Relaxed point defects in ZrMgN2 (R3m)

Each is one defect in a periodic cell, named by the atoms that it adds and removes. Nearby atoms may have rearranged, and its site needn't be the most stable one. Unless it was free, the lattice is the bulk crystal's, which may come from another functional.

One N vacancy (Mg24N47Zr24), relaxed in r2SCAN:
95
Lattice="9.7589 5.6343 0 0 -11.2686 0 3.253 -15.0249 -10.6033" pbc="T T T"
Zr 4.855 -23.479 -10.598
Zr 3.268 -20.675 -10.601
Zr 6.515 -20.662 -10.6
Zr 4.903 -17.845 -10.598
Zr 8.125 -17.817 -10.599
Zr 11.393 -17.817 -10.597
Zr 6.49 -15.041 -10.598
Zr 9.759 -15.011 -10.6
Zr 13.002 -9.395 -10.6
N 3.253 -22.534 -9.562
N 6.518 -22.547 -9.591
N 4.885 -19.721 -9.576
N 8.149 -19.721 -9.589
N 11.369 -19.721 -9.589
N 3.241 -16.914 -9.59
N 6.506 -16.9 -9.562
N 9.759 -16.893 -9.575
N 4.873 -14.086 -9.574
N 8.127 -14.066 -9.59
N 11.391 -14.066 -9.589
Mg 9.756 -11.268 -7.764
Mg 4.88 -19.723 -7.601
Mg 3.239 -16.911 -7.614
Mg 6.504 -16.904 -7.587
Mg 9.757 -16.901 -7.6
Mg 4.876 -14.09 -7.599
Mg 8.13 -14.076 -7.614
Mg 11.385 -14.073 -7.613
Mg 3.253 -11.268 -7.587
Mg 6.515 -11.276 -7.614
Mg 8.142 -8.459 -7.613
Mg 11.369 -8.459 -7.614
N 3.251 -18.781 -6.494
N 4.871 -15.969 -6.49
N 8.132 -15.961 -6.491
N 9.756 -13.151 -6.486
N 3.246 -13.15 -6.488
N 6.503 -13.148 -6.492
N 4.882 -10.334 -6.491
N 8.127 -10.332 -6.487
N 11.385 -10.33 -6.486
N 6.507 -7.515 -6.492
N 9.757 -7.512 -6.494
N 11.383 -4.694 -6.487
Zr 1.609 -17.834 -5.165
Zr 8.142 -12.204 -5.167
Zr 9.754 -9.403 -5.161
Zr 3.245 -15.026 -5.148
Zr 6.508 -15.024 -5.137
Zr 1.627 -12.212 -5.142
Zr 4.883 -12.209 -5.14
Zr 3.249 -9.386 -5.136
Zr 6.506 -9.391 -5.147
Zr 4.873 -6.572 -5.142
Zr 8.13 -6.58 -5.14
Zr 9.759 -3.751 -5.148
N 1.622 -14.081 -4.029
N 4.88 -14.089 -4.032
N 3.256 -11.266 -4.033
N 6.504 -11.266 -4.019
N 9.755 -11.266 -4.038
N 4.879 -8.45 -4.034
N 1.631 -8.448 -4.032
N 8.132 -8.449 -4.037
N 3.256 -5.636 -4.019
N 6.506 -5.635 -4.038
N 9.755 -5.636 -4.019
N 8.131 -2.821 -4.029
Mg 3.252 -13.146 -2.52
Mg 4.887 -10.359 -2.545
Mg 8.124 -10.36 -2.549
Mg 1.618 -10.332 -2.522
Mg 3.223 -7.486 -2.549
Mg 6.504 -7.512 -2.52
Mg 9.783 -7.495 -2.549
Mg 1.633 -4.697 -2.527
Mg 4.847 -4.683 -2.544
Mg 8.165 -4.683 -2.544
Mg 6.511 -1.866 -2.526
Mg 9.757 -1.877 -2.524
N 1.634 -12.2 -1.34
N 3.276 -9.375 -1.341
N 6.506 -9.365 -1.323
N 1.617 -6.565 -1.341
N 4.9 -6.582 -1.322
N 8.111 -6.583 -1.321
N 6.506 -3.782 -1.34
N 9.768 -3.75 -1.34
N 3.244 -3.75 -1.34
N 4.88 -0.946 -1.34
N 8.132 -0.946 -1.341
N 9.734 1.892 -1.342
Zr 4.788 -8.501 -0.105
Zr 6.505 -5.529 -0.104
Zr 8.221 2.767 -0.104
